Relaxed crystal structures

La(OH)3 (P63/m), relaxed in r2SCAN:
{"group": "P6_3/m", "cell": {"a": 6.552, "c": 3.841}, "sites": [["La", "2c", "1/3", "2/3", 0.25], ["O", "6h", 0.3913, 0.082, 0.25], ["H", "6h", 0.2762, 0.1324, 0.25]]}

La2S3 (P21/m), relaxed in r2SCAN:
{"group": "P2_1/m", "cell": {"a": 11.51, "b": 4.217, "c": 11.848, "beta": 107.38}, "sites": [["La", "2e", 0.0467, 0.25, 0.1873], ["La", "2e", 0.1623, 0.25, 0.5837], ["La", "2e", 0.4334, 0.25, 0.3296], ["La", "2e", 0.683, 0.25, 0.0075], ["S", "2e", 0.1103, 0.25, 0.9589], ["S", "2e", 0.4032, 0.25, 0.5645], ["S", "2e", 0.474, 0.25, 0.1081], ["S", "2e", 0.744, 0.25, 0.7791], ["S", "2e", 0.8137, 0.25, 0.2534], ["S", "2e", 0.9176, 0.25, 0.5992]]}
